Relaxed point defects in Cd2B2O5 (P-1)

Each is one defect in a periodic cell, named by the atoms that it adds and removes. Nearby atoms may have rearranged, and its site needn't be the most stable one. Unless it was free, the lattice is the bulk crystal's, which may come from another functional.

B in place of one O atom (B21Cd20O49, charge +4, atomic moments summing to 0.6 μB), loosely relaxed in r2SCAN:
90
Lattice="-7.1064 6.3638 -0.0196 0.1381 2.68 -9.5978 -10.1448 -6.3771 0.0144" pbc="T T T"
O -5.708 0.521 -8.977
O -6.056 7.023 -8.983
O -9.4 7.08 -9.039
O -12.719 0.62 -8.915
O -9.214 0.624 -8.873
Cd -12.946 4.578 -8.811
Cd -6.041 4.611 -8.803
Cd -9.51 4.777 -8.819
Cd -9.379 -1.84 -8.699
Cd -2.656 4.649 -8.672
B -9.294 1.693 -8.209
B -5.641 1.37 -7.906
B -2.154 1.436 -7.867
B -16.014 1.36 -7.839
B -12.592 1.441 -7.844
O -6.244 2.574 -7.844
O -13.096 2.689 -7.672
O -9.301 -3.7 -7.577
O -2.54 2.717 -7.648
O -9.468 2.752 -7.555
O -11.253 5.117 -7.353
O -7.824 5.103 -7.376
O -4.441 4.97 -7.18
O -10.995 -1.25 -7.036
O -4.898 0.976 -6.751
O -7.448 -1.173 -6.745
O -15.347 0.838 -6.709
O -1.554 0.884 -6.692
O -11.773 1.037 -6.742
B -4.389 -0.279 -6.391
B -11.023 -0.07 -6.436
B -8.11 6.006 -6.393
B -4.651 5.988 -6.297
Cd -7.39 3.381 -6.07
Cd -10.878 -3.334 -5.963
Cd -4.096 3.083 -5.966
Cd -11.387 3.362 -6.017
Cd -14.687 2.951 -5.932
B -7.485 -0.264 -5.845
O -7.986 1.028 -5.703
O -10.156 0.243 -5.311
B -9.262 1.29 -5.267
O -4.205 -0.587 -5.073
O -7.916 5.658 -5.086
O -14.554 -0.481 -4.953
O -9.556 2.568 -4.798
O -12.994 3.168 -4.597
O -5.834 3.185 -4.632
O -2.36 3.442 -4.581
O -9.22 -2.981 -4.41
Cd -5.931 -0.54 -3.622
Cd -2.503 -0.37 -3.64
Cd -6.193 5.859 -3.619
Cd -12.994 -0.537 -3.498
Cd -9.389 -0.777 -3.368
B -9.305 2.762 -3.377
B -12.448 -3.327 -3.259
B -12.718 2.923 -3.292
B -5.768 2.964 -3.294
B -9.048 -3.432 -3.121
O -12.17 1.666 -2.964
O -8.776 1.569 -2.918
O -15.611 1.685 -2.866
O -5.315 1.701 -2.882
O -1.737 1.811 -2.945
O -9.538 3.876 -2.717
O -6.098 3.942 -2.402
O -12.876 -2.463 -2.302
O -5.809 -2.466 -2.344
O -9.332 -2.574 -2.092
O -11.11 -0.152 -2.011
O -4.105 -0.047 -1.991
O -7.853 6.328 -1.996
O -7.599 -0.132 -1.936
O -14.498 -0.054 -1.815
B -11.491 1.158 -1.827
B -8.034 1.15 -1.77
B -4.584 1.213 -1.771
B -1.162 1.241 -1.766
B -14.978 1.193 -1.68
Cd -7.833 4.357 -0.979
Cd -11.203 -2.11 -0.861
Cd -4.114 -1.996 -0.923
Cd -7.496 -2.059 -0.833
Cd -14.597 -2.04 -0.827
O -11.301 1.907 -0.712
O -7.9 1.968 -0.707
O -11.2 -4.42 -0.589
O -4.436 1.959 -0.641
O -7.78 -4.391 -0.526

B in place of one O atom (B21Cd20O49, charge -2, atomic moments summing to 0.6 μB), loosely relaxed in r2SCAN:
90
Lattice="-7.1064 6.3638 -0.0196 0.1381 2.68 -9.5978 -10.1448 -6.3771 0.0144" pbc="T T T"
O -12.642 0.599 -8.951
O -9.3 0.737 -9.009
O -5.639 0.744 -9.046
O -5.882 7.026 -9.033
O -9.371 7.103 -9.038
Cd -9.3 -1.706 -8.701
Cd -12.865 4.579 -8.73
Cd -9.466 4.74 -8.732
Cd -6.041 4.656 -8.741
Cd -2.626 4.657 -8.715
B -16.023 1.438 -7.906
B -5.612 1.443 -7.889
B -9.173 1.492 -7.885
B -2.22 1.466 -7.865
O -9.547 -3.738 -7.794
B -12.494 1.367 -7.827
O -7.486 -0.866 -7.707
O -12.932 2.632 -7.654
O -6.131 2.694 -7.696
O -2.754 2.701 -7.713
O -9.611 2.772 -7.721
O -11.061 -1.385 -7.208
O -11.225 5.112 -7.228
O -7.788 5.116 -7.238
O -4.391 5.139 -7.218
O -11.81 0.84 -6.699
O -4.98 0.945 -6.721
O -1.6 0.941 -6.704
O -15.346 1.004 -6.73
O -8.549 0.981 -6.73
B -7.922 -0.297 -6.571
B -11.317 -0.406 -6.288
B -4.457 -0.291 -6.298
B -14.794 -0.236 -6.315
B -8.161 6.068 -6.333
Cd -7.752 3.121 -6.037
Cd -11.179 3.157 -6.017
Cd -4.298 3.154 -6.027
Cd -10.863 -3.214 -5.878
Cd -7.643 -3.221 -5.724
B -7.843 -1.076 -5.135
O -11.163 -0.664 -4.965
O -4.32 -0.5 -4.973
O -14.596 -0.391 -4.988
O -8.041 5.818 -5.012
O -6.04 3.311 -4.669
O -12.804 2.867 -4.619
O -2.632 3.035 -4.636
O -9.446 3.112 -4.615
O -9.873 -4.107 -4.151
Cd -6.286 6.178 -3.757
Cd -6.208 -0.528 -3.642
Cd -12.849 -0.365 -3.632
Cd -2.646 -0.424 -3.606
Cd -9.299 -0.53 -3.53
B -12.569 2.857 -3.294
B -9.18 2.997 -3.295
B -2.437 2.957 -3.309
B -5.786 3.165 -3.346
B -9.116 -3.714 -3.111
O -11.904 1.677 -2.869
O -5.309 1.915 -2.921
O -15.238 1.642 -2.846
O -8.567 1.81 -2.848
O -2.137 1.696 -2.741
O -12.674 -2.339 -2.463
O -5.951 4.219 -2.482
O -5.776 -2.519 -2.395
O -9.452 4.021 -2.418
O -9.237 -2.609 -2.332
O -4.35 0.005 -2.013
O -7.769 6.445 -1.971
O -10.691 0.001 -1.823
B -4.667 1.312 -1.821
O -13.972 0.041 -1.705
B -14.639 1.215 -1.66
B -11.272 1.219 -1.709
B -7.957 1.341 -1.658
B -1.234 1.291 -1.732
O -7.512 0.075 -1.619
Cd -14.425 -1.976 -0.907
Cd -11.043 -1.983 -0.924
Cd -4.115 -1.95 -0.93
Cd -7.73 4.491 -0.92
Cd -7.573 -2.034 -0.839
O -4.445 2.037 -0.677
O -11.169 -4.32 -0.613
O -11.262 2.012 -0.6
O -7.84 2.216 -0.605
O -7.648 -4.381 -0.535
